Relaxed structures from a DFT study of interstitial H in amorphous In-Ga-Zn oxide (In:Ga:Zn = 2:1:1)

They can include metastable forms and reference structures, such as a clean host or a free molecule. Learned potentials proposed many of the starting structures, and made any amorphous part.

A periodic cell (Ga18HIn36O99Zn18, charge +1), relaxed in HSE06:
172
Lattice="13.1053 0 0 0 13.1053 0 0 0 13.1053" pbc="T T T"
O 4.878 11.384 0.072
O 2.177 2.11 0.202
O 2.349 5.492 0.292
O 9.006 4.263 0.398
O 10.52 6.734 0.397
In 2.81 11.025 0.444
O 12.397 1.068 0.531
In 11.086 4.612 0.497
Zn 11.756 11.572 0.491
In 8.56 12.997 0.493
O 6.521 0.475 0.588
Ga 1.079 0.669 0.669
In 4.428 5.523 0.788
In 8.094 6.191 0.856
Ga 9.036 9.747 0.922
H 8.953 2.424 0.961
O 7.9 8.286 1.13
In 5.82 2.361 1.163
O 1.813 9.354 1.215
In 1.026 6.869 1.284
O 4.888 8.696 1.545
O 12.68 5.399 1.621
O 10.272 12.46 1.574
O 8.969 1.761 1.683
O 6.23 5.82 1.86
In 5.452 12.107 2.011
In 11.034 1.331 2.053
O 12.59 11.185 2.136
O 4.359 1.308 2.24
In 2.631 2.625 2.212
O 1.551 0.329 2.427
O 10.938 3.442 2.436
O 12.657 8.069 2.369
Ga 0.397 9.67 2.358
O 3.554 11.195 2.44
O 3.93 4.269 2.535
In 10.65 7.624 2.547
O 7.003 10.766 2.495
O 9.893 9.603 2.557
O 6.982 3.155 2.655
O 2.5 7.09 2.716
O 0.648 2.868 2.835
O 9.242 5.998 2.832
In 6.57 8.741 2.76
In 3.264 9.003 2.876
In 8.991 3.802 3.076
In 12.629 4.423 3.421
In 10.874 11.359 3.362
O 6.258 0.08 3.648
In 5.891 4.65 3.657
Zn 3.09 5.617 3.705
Zn 2.227 11.974 3.686
O 11.611 0.567 3.874
O 1.462 9.884 3.925
Ga 4.472 1.14 4.131
In 0.507 1.175 4.12
Zn 7.168 1.675 4.061
Zn 7.566 11.682 4.133
O 4.745 9.096 4.346
O 2.744 2.081 4.356
O 6.93 7.63 4.439
O 9.362 12.012 4.59
O 8.905 2.138 4.72
O 10.347 7.822 4.732
O 7.817 4.643 4.79
O 4.691 5.83 4.793
O 3.836 12.655 4.843
O 5.498 2.49 4.943
In 8.618 6.603 4.934
O 1.732 5.027 5
O 11.632 5.039 5.062
O 11.934 10.449 5.07
Zn 10.082 0.607 5.185
Ga 0.358 9.38 5.344
O 1.085 12.619 5.276
Ga 5.112 7.54 5.363
Zn 4.717 10.828 5.366
Ga 2.046 3.279 5.58
O 0.344 7.526 5.639
O 0.295 2.652 5.684
O 6.592 10.991 5.665
Zn 10.412 9.507 5.809
O 3.142 7.718 6.149
Ga 1.841 6.459 6.201
In 11.537 6.806 6.302
In 8.242 3.329 6.416
In 12.052 3.802 6.702
In 2.803 12.8 6.705
Zn 4.929 2.534 6.848
In 12.813 12.106 6.841
O 10.96 0.135 6.909
O 9.524 6.269 6.856
O 3.528 10.876 6.868
O 3.002 2.954 7.047
O 5.814 7.34 7.019
O 0.744 10.182 6.978
Ga 7.493 10.68 7.148
O 10.141 3.189 7.19
O 9.29 10.255 7.164
O 6.89 2.084 7.458
O 11.21 8.543 7.455
In 2.549 9.177 7.515
O 1.121 0.331 7.828
Zn 6.321 0.268 7.826
O 4.442 0.619 7.774
O 2.097 5.42 7.869
O 12.325 5.531 7.897
Zn 5.804 5.682 7.895
O 7.533 4.68 7.969
O 7.758 12.247 8.147
Zn 10.747 1.684 8.162
O 4.968 3.993 8.389
O 0.985 7.932 8.398
In 9.953 12.008 8.418
Ga 8.969 5.686 8.508
Zn 5.466 8.471 8.521
O 6.975 9.623 8.535
O 12.434 2.755 8.65
Ga 3.103 3.95 8.666
O 11.995 11.37 8.695
In 9.585 8.777 8.815
In 12.625 9.342 8.835
Ga 0.753 6.211 8.869
Ga 0.782 1.645 9.056
Zn 6.67 3.234 9.101
O 3.791 9.172 9.154
O 8.358 7.243 9.357
Zn 3.531 0.607 9.526
O 9.981 0.725 9.604
O 2.366 2.425 9.642
O 5.572 6.732 9.7
O 9.786 4.848 9.918
O 9.294 10.592 9.92
O 2.513 12.069 9.938
In 11.716 4.271 9.993
O 11.207 8.395 10.184
Ga 3.641 10.659 10.182
In 7.22 10.835 10.236
O 5.246 11.488 10.345
O 0.228 5.418 10.424
O 0.713 9.878 10.542
O 0.109 0.869 10.568
O 7.695 2.787 10.616
O 3.33 4.652 10.556
O 2.416 7.116 10.623
Ga 8.543 1.176 10.69
Ga 4.093 6.375 10.742
Ga 7.088 7.243 10.738
In 0.529 11.942 10.774
O 7.442 12.854 10.985
O 4.467 1.282 11.073
O 6.695 8.981 11.3
Ga 1.699 8.6 11.405
Zn 8.572 4.319 11.507
Zn 10.13 10.886 11.585
In 11.529 1.21 11.718
In 3.346 2.864 11.739
Zn 1.594 5.604 11.696
O 3.223 9.688 11.844
O 11.681 12.066 11.758
O 11.52 3.408 11.887
O 7.646 6.009 11.911
In 5.562 12.903 11.877
In 11.504 7.97 12.152
O 9.532 1.151 12.251
O 4.778 6.917 12.351
O 0.449 7.676 12.475
In 5.179 8.991 12.685
O 1.392 12.254 12.771
O 8.469 11.061 12.858
O 4.871 3.612 12.996
O 10.71 9.668 13.02

A periodic cell (Ga18HIn36O99Zn18, charge +1), relaxed in r2SCAN:
172
Lattice="13.1053 0 0 0 13.1053 0 0 0 13.1053" pbc="T T T"
O 4.859 11.392 0.072
O 2.17 2.057 0.201
O 2.291 5.398 0.272
O 10.53 6.729 0.324
O 8.977 4.252 0.394
In 2.773 11.043 0.427
Zn 11.863 11.577 0.436
O 12.338 1.103 0.525
In 11.105 4.627 0.457
O 6.477 0.501 0.588
Ga 1.02 0.655 0.649
In 8.487 12.933 0.738
In 8.015 6.26 0.843
In 4.354 5.593 0.887
Ga 9.096 9.736 0.881
In 5.722 2.406 1.094
O 7.859 8.357 1.067
O 1.867 9.305 1.205
In 1.058 6.837 1.287
O 10.352 12.364 1.518
O 4.957 8.743 1.571
O 12.63 5.441 1.668
O 6.224 5.759 1.897
O 8.901 1.483 2.036
In 5.389 12.182 2.037
In 10.989 1.281 2.12
O 12.668 11.167 2.095
In 2.606 2.553 2.238
O 4.37 1.267 2.268
O 1.547 0.322 2.403
O 10.914 3.419 2.357
O 12.741 8.045 2.415
Ga 0.462 9.656 2.356
O 3.532 11.197 2.439
O 2.735 6.991 2.547
In 10.725 7.58 2.508
O 9.935 9.557 2.515
O 7.043 10.889 2.47
O 6.922 3.073 2.601
O 3.913 4.201 2.563
In 8.889 3.826 2.666
O 9.236 6.033 2.725
O 0.592 2.824 2.804
In 6.638 8.84 2.785
In 3.314 8.984 2.877
In 10.938 11.317 3.326
In 12.582 4.375 3.435
Zn 7.636 1.414 3.585
O 6.277 0.121 3.697
Zn 3.119 5.58 3.744
Zn 2.274 12.004 3.695
In 5.868 4.492 3.751
O 11.617 0.448 3.92
O 1.515 9.839 3.935
In 0.499 1.148 4.126
Ga 4.613 1.199 4.177
Zn 7.584 11.701 4.166
O 2.723 2.048 4.384
O 6.996 7.683 4.448
O 4.803 9.142 4.353
O 9.409 11.825 4.637
O 7.901 4.555 4.66
O 10.364 7.823 4.691
O 4.73 5.841 4.803
O 3.895 12.695 4.841
O 8.907 1.897 4.907
In 8.653 6.529 4.857
O 5.448 2.642 5.006
O 1.732 5.026 4.997
O 11.571 5.045 5.056
O 11.972 10.451 5.068
Zn 10.085 0.445 5.27
Ga 5.18 7.555 5.333
Ga 0.376 9.361 5.341
O 1.121 12.59 5.267
Zn 4.728 10.866 5.374
O 0.244 2.672 5.647
Ga 2.023 3.269 5.587
O 0.353 7.506 5.608
Zn 10.374 9.544 5.736
O 6.598 11.069 5.702
O 3.152 7.731 6.099
Ga 1.851 6.465 6.204
In 8.161 3.212 6.329
In 11.534 6.824 6.283
In 11.969 3.785 6.688
In 2.824 12.853 6.692
O 9.507 6.331 6.838
In 12.835 12.09 6.844
Zn 4.897 2.546 6.883
O 3.544 10.907 6.873
O 10.966 0.12 7.015
O 5.823 7.36 7.017
O 0.75 10.175 6.986
O 2.932 2.912 7.085
O 9.327 10.293 7.172
Ga 7.529 10.712 7.158
O 10.053 3.235 7.283
O 11.229 8.591 7.392
O 6.853 2.052 7.541
In 2.584 9.184 7.493
O 1.113 0.346 7.816
O 4.436 0.633 7.808
Zn 6.305 0.242 7.869
O 7.478 4.664 7.876
O 2.085 5.42 7.857
O 12.289 5.525 7.911
Zn 5.758 5.689 7.856
Zn 10.676 1.711 8.21
O 7.781 12.257 8.231
O 1.006 7.915 8.348
O 4.936 4.011 8.379
Ga 8.917 5.652 8.433
Zn 5.476 8.487 8.513
O 7.007 9.615 8.518
In 10 11.997 8.507
O 12.405 2.747 8.635
Ga 3.076 3.961 8.675
In 9.575 8.735 8.752
In 12.639 9.315 8.814
O 12.079 11.399 8.792
Ga 0.745 6.213 8.868
Ga 0.776 1.667 9.038
Zn 6.645 3.269 9.094
O 3.808 9.177 9.158
O 8.319 7.219 9.31
Zn 3.513 0.619 9.551
O 2.351 2.435 9.664
O 5.548 6.736 9.695
O 10.034 0.795 9.788
In 11.665 4.319 9.915
O 9.718 4.866 9.893
O 9.322 10.556 9.937
O 2.499 12.072 9.938
O 11.216 8.288 10.09
Ga 3.65 10.675 10.173
In 7.234 10.855 10.217
O 5.256 11.531 10.307
O 0.196 5.428 10.424
O 3.3 4.68 10.534
O 0.14 0.891 10.569
O 7.651 2.847 10.648
O 2.395 7.125 10.608
O 0.659 9.847 10.575
Ga 8.467 1.234 10.692
Ga 7.074 7.272 10.695
In 0.462 11.932 10.677
Ga 4.081 6.39 10.765
O 7.482 12.87 11.028
O 4.464 1.316 11.082
O 6.69 9.007 11.27
Ga 1.707 8.606 11.426
Zn 8.545 4.415 11.468
Zn 10.087 10.943 11.617
In 11.531 1.248 11.677
In 3.289 2.898 11.74
Zn 1.57 5.609 11.681
O 11.601 12.151 11.732
O 11.425 3.411 11.822
O 3.222 9.71 11.831
O 7.614 6.054 11.903
In 5.555 12.916 11.879
In 11.527 7.96 12.076
O 9.399 1.348 12.417
O 4.721 6.955 12.391
O 0.462 7.657 12.483
In 5.203 9.027 12.7
O 1.259 12.199 12.769
H 9.23 2.201 12.874
O 8.469 11.088 12.869
O 4.809 3.701 12.961
O 10.746 9.67 12.96

A periodic cell (Ga18HIn36O99Zn18, charge +1), relaxed in HSE06:
172
Lattice="13.1053 0 0 0 13.1053 0 0 0 13.1053" pbc="T T T"
O 4.842 11.409 0.09
O 2.155 2.085 0.221
O 2.34 5.473 0.269
O 10.546 6.736 0.32
O 8.989 4.277 0.373
In 11.11 4.642 0.43
In 2.777 11.037 0.439
O 12.339 1.122 0.541
Zn 11.816 11.564 0.461
O 6.484 0.49 0.593
Ga 1.019 0.668 0.673
In 4.406 5.521 0.822
In 8.017 6.278 0.816
In 8.498 12.971 0.753
Ga 9.069 9.754 0.887
In 5.703 2.367 1.107
O 7.851 8.361 1.071
O 1.85 9.327 1.212
In 1.057 6.851 1.279
O 10.342 12.393 1.55
O 12.681 5.396 1.595
O 4.926 8.727 1.562
O 6.239 5.736 1.857
O 8.912 1.52 2.039
In 5.387 12.154 2.043
In 10.993 1.299 2.136
O 12.639 11.147 2.106
O 4.346 1.264 2.264
In 2.592 2.559 2.262
O 10.9 3.441 2.329
O 1.521 0.34 2.43
O 12.696 8.041 2.37
Ga 0.442 9.641 2.366
O 3.525 11.195 2.447
O 3.912 4.206 2.531
In 10.687 7.612 2.509
O 9.917 9.573 2.51
O 7.003 10.853 2.501
O 6.914 3.079 2.572
In 8.871 3.843 2.591
O 9.229 6.043 2.7
O 2.588 7.055 2.664
In 6.605 8.817 2.773
O 0.596 2.839 2.863
In 3.292 8.992 2.885
In 10.927 11.313 3.338
In 12.556 4.397 3.378
Zn 7.622 1.447 3.595
O 6.276 0.124 3.662
In 5.87 4.483 3.734
Zn 3.124 5.589 3.71
Zn 2.261 12.018 3.699
O 11.615 0.479 3.925
O 1.488 9.843 3.938
In 0.49 1.16 4.163
Ga 4.604 1.192 4.165
Zn 7.565 11.692 4.177
O 4.791 9.126 4.348
O 2.728 2.051 4.388
O 6.998 7.676 4.429
O 7.909 4.54 4.631
O 9.4 11.822 4.626
O 10.35 7.8 4.685
O 4.745 5.848 4.756
In 8.642 6.514 4.835
O 3.892 12.697 4.84
O 8.867 1.848 4.953
O 5.439 2.64 4.975
O 1.774 5.016 5.008
O 11.637 5.036 5.046
O 11.948 10.405 5.044
Zn 10.087 0.427 5.279
Ga 5.184 7.546 5.322
Ga 0.363 9.357 5.345
O 1.108 12.601 5.295
Zn 4.722 10.848 5.381
Ga 2.035 3.267 5.597
O 0.354 7.506 5.647
O 0.278 2.638 5.716
O 6.584 11.099 5.733
Zn 10.378 9.514 5.761
O 3.152 7.722 6.133
Ga 1.863 6.451 6.193
In 8.196 3.226 6.323
In 11.53 6.809 6.269
In 11.991 3.781 6.68
In 2.833 12.844 6.687
O 9.519 6.274 6.793
O 3.496 10.89 6.843
Zn 4.907 2.564 6.867
In 12.862 12.1 6.896
O 10.984 0.097 7.021
O 5.821 7.361 7.003
O 0.723 10.166 6.992
O 2.959 2.929 7.088
O 9.32 10.268 7.191
Ga 7.533 10.711 7.168
O 10.088 3.207 7.252
O 11.218 8.551 7.42
O 6.849 2.076 7.506
In 2.555 9.176 7.497
O 1.145 0.336 7.845
Zn 6.33 0.258 7.808
O 4.442 0.61 7.797
O 7.504 4.668 7.869
O 2.08 5.421 7.865
O 12.289 5.514 7.897
Zn 5.786 5.698 7.863
Zn 10.707 1.697 8.207
O 7.798 12.266 8.21
O 4.944 4.028 8.387
Ga 8.937 5.666 8.415
O 0.999 7.928 8.409
Zn 5.454 8.489 8.494
O 6.967 9.641 8.524
In 9.996 11.992 8.502
O 12.418 2.745 8.651
Ga 3.086 3.966 8.678
Ga 0.727 6.207 8.848
In 9.596 8.753 8.789
In 12.632 9.319 8.83
O 12.057 11.381 8.791
Ga 0.786 1.663 9.052
Zn 6.661 3.271 9.072
O 3.793 9.2 9.14
O 8.332 7.236 9.287
Zn 3.532 0.6 9.544
O 2.357 2.437 9.67
O 5.559 6.748 9.69
O 10.03 0.783 9.776
In 11.683 4.312 9.915
O 9.75 4.883 9.868
O 9.298 10.572 9.944
O 2.502 12.066 9.968
O 11.213 8.34 10.131
Ga 3.646 10.669 10.188
In 7.216 10.858 10.21
O 5.25 11.515 10.341
O 0.202 5.43 10.417
O 0.134 0.878 10.572
O 7.681 2.843 10.619
O 3.309 4.669 10.552
O 2.434 7.136 10.632
O 0.668 9.865 10.585
Ga 8.473 1.221 10.681
Ga 7.085 7.29 10.679
In 0.487 11.936 10.731
Ga 4.101 6.377 10.761
O 7.463 12.876 11.009
O 4.446 1.279 11.105
O 6.69 9.011 11.284
Zn 8.556 4.423 11.433
Ga 1.709 8.609 11.417
Zn 10.076 10.962 11.621
In 11.548 1.247 11.695
In 3.287 2.864 11.735
Zn 1.591 5.623 11.671
O 11.424 3.408 11.813
O 3.231 9.7 11.844
O 11.609 12.158 11.755
O 7.654 6.077 11.878
In 5.559 12.902 11.893
In 11.535 7.985 12.104
O 9.405 1.342 12.406
O 4.783 6.92 12.374
O 0.462 7.672 12.477
In 5.189 8.992 12.696
H 9.246 2.199 12.846
O 1.293 12.223 12.792
O 4.825 3.643 12.94
O 8.473 11.129 12.902
O 10.717 9.68 12.962

A periodic cell (Ga18HIn36O99Zn18, charge +1), relaxed in r2SCAN:
172
Lattice="13.1053 0 0 0 13.1053 0 0 0 13.1053" pbc="T T T"
O 4.847 11.427 0.061
O 2.171 2.061 0.168
O 9.101 4.395 0.218
O 2.229 5.444 0.298
O 12.341 1.089 0.412
Zn 11.769 11.471 0.419
O 6.51 0.55 0.483
O 10.542 6.963 0.474
In 2.781 11.071 0.453
Ga 1.013 0.656 0.595
In 8.553 13.082 0.638
In 4.299 5.606 0.887
In 7.958 6.214 0.885
Ga 8.88 9.892 0.93
In 10.912 4.948 0.979
In 5.825 2.457 1.088
O 7.861 8.331 1.142
O 1.848 9.34 1.217
In 1.011 6.91 1.313
O 4.918 8.736 1.547
O 10.341 12.385 1.461
O 12.688 5.476 1.849
O 6.162 5.763 1.903
In 11.026 1.334 1.999
In 5.444 12.188 1.974
O 8.937 1.497 2.086
O 12.655 11.23 2.075
In 2.651 2.534 2.189
O 1.603 0.296 2.334
O 4.454 1.294 2.25
O 7.109 10.837 2.329
O 12.68 8.146 2.407
Ga 0.449 9.727 2.366
O 10.948 3.424 2.533
In 10.629 7.782 2.534
O 9.823 9.719 2.545
O 3.587 11.2 2.453
O 6.987 3.111 2.643
O 3.888 4.218 2.572
O 2.696 7 2.561
O 0.624 2.793 2.718
O 9.314 5.916 2.704
In 6.572 8.821 2.801
In 3.286 8.986 2.87
In 8.983 3.701 3.16
In 10.931 11.425 3.319
Zn 7.646 1.338 3.571
In 12.749 4.337 3.584
O 6.306 0.051 3.673
Zn 2.331 12.009 3.7
O 11.633 0.503 3.829
In 5.842 4.483 3.757
Zn 3.091 5.593 3.756
O 1.517 9.864 3.932
In 0.534 1.125 4.044
Zn 7.646 11.621 4.061
Ga 4.64 1.194 4.164
O 2.75 2.041 4.341
O 4.774 9.087 4.324
O 6.941 7.593 4.403
O 9.402 12 4.598
O 10.33 7.831 4.679
O 8.937 2.104 4.82
O 7.839 4.617 4.803
O 4.69 5.791 4.841
In 8.632 6.566 4.902
O 3.944 12.702 4.86
O 5.482 2.604 5.027
O 1.689 5.013 5.001
O 11.961 10.452 5.029
O 11.533 5.032 5.076
Zn 10.123 0.597 5.192
O 1.16 12.602 5.228
Ga 5.143 7.519 5.328
Ga 0.362 9.348 5.307
Zn 4.787 10.857 5.34
O 0.239 2.725 5.515
O 0.322 7.489 5.536
O 6.681 10.722 5.461
Ga 2.059 3.242 5.563
Zn 10.402 9.526 5.732
O 3.128 7.698 6.077
Ga 1.793 6.469 6.238
In 11.537 6.798 6.293
In 8.129 3.232 6.436
In 11.984 3.767 6.675
In 2.889 12.84 6.715
O 3.599 10.884 6.836
In 12.855 12.099 6.786
O 11.022 0.166 6.891
Zn 4.932 2.448 6.919
O 9.493 6.394 6.868
O 0.772 10.169 6.938
O 5.809 7.362 7.009
Ga 7.508 10.74 7.033
O 2.946 2.855 7.062
O 9.28 10.182 7.124
O 10.057 3.252 7.305
O 11.254 8.568 7.378
In 2.598 9.184 7.444
O 6.851 2.084 7.631
O 1.143 0.34 7.765
Zn 5.695 5.693 7.849
O 7.924 12.38 7.775
O 4.506 0.594 7.883
O 7.447 4.719 7.929
O 2.091 5.385 7.867
O 12.326 5.508 7.913
Zn 10.705 1.681 8.154
O 0.993 7.86 8.219
Zn 6.419 0.296 8.279
In 9.96 11.999 8.348
O 4.911 4.005 8.388
Ga 8.859 5.745 8.457
Zn 5.457 8.518 8.479
O 6.832 9.816 8.459
O 12.43 2.729 8.566
Ga 3.06 3.915 8.657
In 9.605 8.76 8.747
O 12.019 11.366 8.662
In 12.666 9.315 8.75
Ga 0.768 1.631 9.009
Ga 0.839 6.221 8.958
Zn 6.605 3.324 9.16
O 3.751 9.126 9.155
O 8.244 7.324 9.3
Zn 3.483 0.621 9.551
O 10.009 0.722 9.642
O 2.328 2.414 9.65
O 5.484 6.752 9.684
In 11.626 4.354 9.753
O 9.721 5.017 9.907
O 9.243 10.603 9.868
O 2.499 12.049 9.868
O 11.218 8.375 10.113
Ga 3.595 10.625 10.167
In 7.185 10.802 10.263
O 0.163 5.367 10.436
O 5.204 11.417 10.412
O 7.191 13.056 10.422
O 0.101 0.819 10.499
O 3.259 4.663 10.537
O 2.278 7.07 10.548
O 0.724 9.821 10.463
Ga 8.49 1.238 10.647
O 7.705 2.891 10.628
Ga 4.008 6.383 10.734
Ga 7.007 7.271 10.697
In 0.513 11.892 10.669
O 4.442 1.324 11.066
O 6.658 8.989 11.298
Zn 8.502 4.478 11.437
Ga 1.675 8.579 11.415
In 11.437 1.001 11.569
O 11.353 3.201 11.564
Zn 10.014 10.947 11.559
In 3.3 2.898 11.738
Zn 1.501 5.54 11.72
O 11.671 11.959 11.671
O 3.169 9.687 11.841
In 5.556 12.931 11.824
H 10.458 3.31 11.928
O 7.505 6.067 11.924
In 11.476 8.087 12.116
O 9.432 1.092 12.224
O 4.596 6.969 12.368
O 0.407 7.718 12.496
In 5.132 9.026 12.68
O 8.332 11.192 12.745
O 1.323 12.217 12.709
O 4.8 3.711 12.987
O 10.581 9.747 12.997

A periodic cell (Ga18HIn36O99Zn18, charge +1), relaxed in HSE06:
172
Lattice="13.1053 0 0 0 13.1053 0 0 0 13.1053" pbc="T T T"
O 4.862 11.403 0.051
O 2.182 2.089 0.169
O 9.119 4.42 0.198
O 2.284 5.51 0.3
O 12.368 1.111 0.438
In 2.802 11.058 0.436
Zn 11.756 11.476 0.447
O 10.57 6.979 0.482
O 6.504 0.511 0.555
Ga 1.035 0.678 0.61
In 8.576 13.1 0.601
In 4.364 5.541 0.811
In 7.975 6.212 0.858
In 10.908 4.97 0.983
Ga 8.954 9.844 0.953
In 5.807 2.408 1.102
O 7.89 8.315 1.155
O 1.842 9.37 1.209
In 1.014 6.915 1.314
O 4.898 8.71 1.529
O 10.354 12.421 1.487
O 12.701 5.463 1.817
O 6.181 5.762 1.869
In 11.02 1.344 1.997
In 5.453 12.145 1.985
O 8.936 1.517 2.06
O 12.644 11.223 2.103
O 4.41 1.309 2.244
In 2.638 2.556 2.198
O 1.582 0.322 2.353
O 12.676 8.146 2.397
Ga 0.446 9.723 2.367
O 7.028 10.79 2.435
O 3.58 11.203 2.431
O 10.937 3.438 2.52
O 3.889 4.236 2.526
O 6.976 3.119 2.614
In 10.645 7.776 2.555
O 9.855 9.709 2.57
O 0.631 2.82 2.743
O 9.329 5.915 2.692
O 2.558 7.082 2.676
In 6.554 8.774 2.771
In 3.279 9.007 2.865
In 8.967 3.69 3.118
In 10.921 11.44 3.331
Zn 7.643 1.329 3.533
In 12.728 4.353 3.559
O 6.276 0.073 3.665
In 5.833 4.481 3.724
Zn 3.095 5.61 3.701
Zn 2.296 12.021 3.668
O 11.628 0.536 3.829
O 1.502 9.884 3.933
In 0.519 1.147 4.053
Ga 4.612 1.186 4.14
Zn 7.603 11.615 4.109
O 2.723 2.049 4.345
O 4.769 9.086 4.321
O 6.958 7.626 4.414
O 9.373 12.038 4.564
O 10.321 7.82 4.693
O 8.921 2.114 4.785
O 7.832 4.622 4.76
O 4.698 5.814 4.774
O 3.899 12.699 4.829
In 8.628 6.56 4.881
O 5.426 2.629 4.973
O 1.703 5.024 4.975
O 11.936 10.449 5.037
O 11.585 5.048 5.082
Zn 10.123 0.616 5.181
O 1.103 12.61 5.227
Ga 5.141 7.518 5.319
Ga 0.354 9.368 5.31
Zn 4.73 10.842 5.335
O 0.225 2.728 5.53
Ga 2.03 3.26 5.546
O 0.318 7.513 5.601
O 6.617 10.882 5.586
Zn 10.404 9.513 5.77
O 3.123 7.71 6.107
Ga 1.812 6.463 6.197
In 11.526 6.801 6.3
In 8.158 3.261 6.388
In 11.981 3.773 6.676
In 2.816 12.822 6.66
O 9.498 6.311 6.828
O 3.532 10.887 6.822
In 12.818 12.099 6.802
O 10.965 0.141 6.908
Zn 4.875 2.543 6.852
O 0.739 10.176 6.946
O 5.792 7.33 6.994
O 2.912 2.925 7.053
O 9.284 10.235 7.145
Ga 7.49 10.661 7.099
O 10.07 3.209 7.25
O 11.203 8.542 7.421
O 6.841 2.077 7.5
In 2.55 9.186 7.457
O 1.115 0.34 7.755
Zn 6.306 0.266 7.849
O 4.427 0.623 7.766
O 7.472 4.684 7.922
O 2.084 5.422 7.86
O 12.315 5.506 7.914
Zn 5.737 5.674 7.867
O 7.761 12.241 8.069
Zn 10.709 1.675 8.168
O 0.968 7.914 8.321
O 4.913 3.989 8.38
Ga 8.889 5.713 8.444
In 9.944 11.995 8.395
Zn 5.423 8.469 8.475
O 6.906 9.648 8.488
O 12.429 2.73 8.574
O 11.983 11.352 8.647
Ga 3.053 3.937 8.659
In 9.588 8.771 8.798
In 12.625 9.332 8.787
Ga 0.798 6.229 8.918
Ga 0.774 1.627 9.008
Zn 6.631 3.247 9.098
O 3.752 9.162 9.126
O 8.294 7.277 9.31
Zn 3.523 0.595 9.516
O 9.986 0.707 9.64
O 2.338 2.41 9.637
O 5.51 6.741 9.681
In 11.664 4.347 9.779
O 9.744 4.947 9.874
O 9.256 10.588 9.901
O 2.497 12.051 9.875
O 11.209 8.377 10.146
Ga 3.624 10.65 10.151
In 7.177 10.863 10.163
O 5.21 11.507 10.317
O 0.189 5.381 10.424
O 0.102 0.807 10.49
O 3.276 4.651 10.545
O 0.694 9.843 10.509
O 7.703 2.845 10.599
O 2.339 7.089 10.571
Ga 8.521 1.215 10.709
Ga 4.039 6.369 10.733
Ga 7.029 7.298 10.688
In 0.544 11.902 10.729
O 7.389 12.905 10.85
O 4.462 1.287 11.051
O 6.65 9.024 11.27
Zn 8.5 4.459 11.411
Ga 1.694 8.592 11.396
In 11.483 1.013 11.606
O 11.406 3.21 11.578
Zn 9.999 10.955 11.603
In 3.324 2.858 11.712
Zn 1.535 5.583 11.714
O 11.678 11.978 11.695
O 3.2 9.695 11.819
H 10.515 3.303 11.943
O 7.541 6.083 11.901
In 5.57 12.912 11.857
In 11.519 8.091 12.132
O 9.512 1.179 12.271
O 4.674 6.941 12.35
O 0.44 7.711 12.488
In 5.148 9.006 12.668
O 1.372 12.248 12.727
O 8.406 11.167 12.879
O 4.833 3.653 12.958
O 10.639 9.738 13.012
